Crystal record: LaSnO2Br (I4mm)

This crystal was derived from LaPbO2Br (I4mm; itself a constructed crystal) by replacing Pb by Sn.

We optimised the atoms and lattice with plane-wave r2SCAN in VASP, keeping the symmetry. We then ran the hybrid HSE06 (VASP) on the result. For comparison we relaxed it with PBEsol (VASP) and the machine-learned potential SevenNet-l3i5+D3(BJ).

Computing times, on virtual CPUs of a shared AMD EPYC server
Method | k-points | One run
r2SCAN (VASP) | 7×7×7 | not given
PBEsol (VASP) | 7×7×7 | not given
revTPSS (VASP) | 7×7×7 | not given
TASK (GPAW) | 7×7×7 | 14 min on 2 CPUs
RS-DDH (VASP) | 4×4×4 | not given
HSE06 (VASP) | 4×4×4 | not given
SevenNet-l3i5+D3(BJ) | n/a | under 1 s on 1 CPU
One run is the wall time to compute the 5-atom cell from scratch, at fixed geometry with those k-points, plus any analysis of its bands, orbitals and charges, which differs between methods. One run of RS-DDH (VASP) leaves out the run for its permittivity.

The formation energy's elemental references include the Br2 molecule.

The crystal is tetragonal (I4mm). Its primitive cell in POSCAR format:
LaSnO2Br
1.0
0 -4.0321 0
-4.0321 0 0
2.0161 -2.0161 -6.4798
O Br La Sn
2 1 1 1
Direct
0.9113 0.5887 0.1774
0.4113 0.0887 0.1774
0.6901 0.3099 0.6198
0.3166 0.6834 0.3667
0.9943 0.0057 0.0113

La has 4 Br at 3.29 and 4 O at 2.36 Å; Sn has 4 O at 2.29 Å.

At 0 K, PBEsol finds no imaginary vibration at the zone centre.

Property | r2SCAN | HSE06 | PBEsol | SevenNet-l3i5+D3(BJ)
Band gap (eV) | 2.85 | 3.29 | 2.20 | n/a
Formation energy (eV/atom) | −2.547 | n/a | −2.391 | −2.404
Volume per atom (Å³) | 21.07 | n/a | 19.76 | 20.84
Bulk modulus (GPa) | 30 | n/a | 39 | 33
Harmonic-mean electron mass (m_e) | 0.482 | n/a | 0.457 | n/a
Harmonic-mean hole mass (m_e) | 1.52 | n/a | 1.20 | n/a
Shear modulus (GPa) | 25 | n/a | 31 | 21
Debye temperature from elasticity (K) | 245 | n/a | 270 | 224

In r2SCAN the gap is indirect; the valence edge is mainly O p and Sn s; the conduction edge is mainly Sn p.